Relaxed point defects in HfAgCu4 (F-43m)

Each is one defect in a periodic cell, named by the atoms that it adds and removes. Nearby atoms may have rearranged, and its site needn't be the most stable one. Unless it was free, the lattice is the bulk crystal's, which may come from another functional.

One Cu vacancy (Ag8Cu31Hf8), relaxed in r2SCAN:
47
Lattice="6.9025 0 -6.9025 -6.9025 -6.9025 0 0 6.9025 -6.9025" pbc="T T T"
Hf 0.003 0.003 -13.802
Hf 3.453 3.453 -13.784
Ag 1.732 1.732 -12.073
Ag 5.177 5.177 -12.071
Cu 0.855 -0.863 -11.211
Cu -0.863 0.855 -11.211
Cu 4.336 2.637 -11.168
Cu 2.637 4.336 -11.168
Hf 3.453 0.021 -10.352
Hf 0.021 3.453 -10.352
Cu -0.905 -0.905 -9.518
Cu 0.859 0.859 -9.494
Cu 2.637 2.637 -9.469
Ag 1.723 -1.727 -8.63
Ag -1.727 1.723 -8.63
Ag 5.177 1.734 -8.628
Ag 1.734 5.177 -8.628
Cu 0.855 -4.309 -7.765
Cu -0.905 -2.616 -7.807
Cu -2.616 -0.905 -7.807
Cu 4.311 -0.861 -7.764
Cu -4.309 0.855 -7.765
Cu 2.594 0.864 -7.768
Cu 0.864 2.594 -7.768
Cu -0.861 4.311 -7.764
Hf -0.012 -0.012 -6.915
Hf 3.447 3.447 -6.892
Cu -0.863 -4.309 -6.047
Cu 0.859 -2.591 -6.044
Cu -4.309 -0.863 -6.047
Cu 2.594 -0.865 -6.039
Cu -2.591 0.859 -6.044
Cu 4.309 0.862 -6.041
Cu -0.865 2.594 -6.039
Cu 0.862 4.309 -6.041
Ag -1.727 -1.727 -5.179
Ag 1.721 1.721 -5.181
Cu -2.587 -4.31 -4.31
Cu -4.31 -2.587 -4.31
Cu 0.864 -0.865 -4.309
Cu -0.865 0.864 -4.309
Hf 3.447 0.01 -3.456
Hf 0.01 3.447 -3.456
Cu -4.31 -4.31 -2.587
Cu -2.59 -2.59 -2.59
Cu -0.861 -0.861 -2.591
Cu 0.862 0.862 -2.594
